Relaxed structures: CsAgCdTe2

In CsAgCdTe2, every Cd atom was replaced by Mg, Ca or Zn. Each began in the structure of CsAgCdTe2, and the atoms and the lattice relaxed within its symmetry.

CsAgMgTe2 (I-4m2), relaxed in mBEEF (VASP):
{"group": "I-4m2", "cell": {"a": 4.619, "c": 16.278}, "sites": [["Ag", "2d", 0, 0.5, 0.75], ["Cs", "2a", 0, 0, 0], ["Mg", "2c", 0, 0.5, 0.25], ["Te", "4e", 0, 0, 0.3523]]}

CsAgCaTe2 (I-4m2), relaxed in PBEsol (our DFT code):
{"group": "I-4m2", "cell": {"a": 4.747, "c": 15.678}, "sites": [["Ag", "2d", 0, 0.5, 0.75], ["Ca", "2c", 0, 0.5, 0.25], ["Cs", "2a", 0, 0, 0], ["Te", "4e", 0, 0, 0.3618]]}

CsAgCaTe2 (I-4m2), relaxed in mBEEF (VASP):
{"group": "I-4m2", "cell": {"a": 4.884, "c": 16.421}, "sites": [["Ag", "2d", 0, 0.5, 0.75], ["Ca", "2c", 0, 0.5, 0.25], ["Cs", "2a", 0, 0, 0], ["Te", "4e", 0, 0, 0.3566]]}

CsAgZnTe2 (I-4m2), unstable to distortion according to a learned potential, relaxed in PBEsol (our DFT code):
{"group": "I-4m2", "cell": {"a": 4.436, "c": 15.477}, "sites": [["Ag", "2d", 0, 0.5, 0.75], ["Cs", "2a", 0, 0, 0], ["Te", "4e", 0, 0, 0.3579], ["Zn", "2c", 0, 0.5, 0.25]]}

CsAgZnTe2 (I-4m2), unstable to distortion according to a learned potential, relaxed in mBEEF (VASP):
{"group": "I-4m2", "cell": {"a": 4.528, "c": 16.118}, "sites": [["Ag", "2d", 0, 0.5, 0.75], ["Cs", "2a", 0, 0, 0], ["Te", "4e", 0, 0, 0.3516], ["Zn", "2c", 0, 0.5, 0.25]]}

CsAgMgTe2 (I-4m2), held on the lattice of CsAgCdTe2, relaxed in r2SCAN (our DFT code):
{"group": "I-4m2", "cell": {"a": 4.636, "c": 15.999}, "sites": [["Ag", "2d", 0, 0.5, 0.75], ["Cs", "2a", 0, 0, 0], ["Mg", "2c", 0, 0.5, 0.25], ["Te", "4e", 0, 0, 0.3555]]}

CsAgMgTe2 (I-4m2), held on the lattice of CsAgCdTe2, relaxed in PBEsol (our DFT code):
{"group": "I-4m2", "cell": {"a": 4.552, "c": 15.567}, "sites": [["Ag", "2d", 0, 0.5, 0.75], ["Cs", "2a", 0, 0, 0], ["Mg", "2c", 0, 0.5, 0.25], ["Te", "4e", 0, 0, 0.3593]]}

CsAgMgTe2 (I-4m2), held on the lattice of CsAgCdTe2, relaxed in mBEEF (VASP):
{"group": "I-4m2", "cell": {"a": 4.668, "c": 16.238}, "sites": [["Ag", "2d", 0, 0.5, 0.75], ["Cs", "2a", 0, 0, 0], ["Mg", "2c", 0, 0.5, 0.25], ["Te", "4e", 0, 0, 0.3514]]}
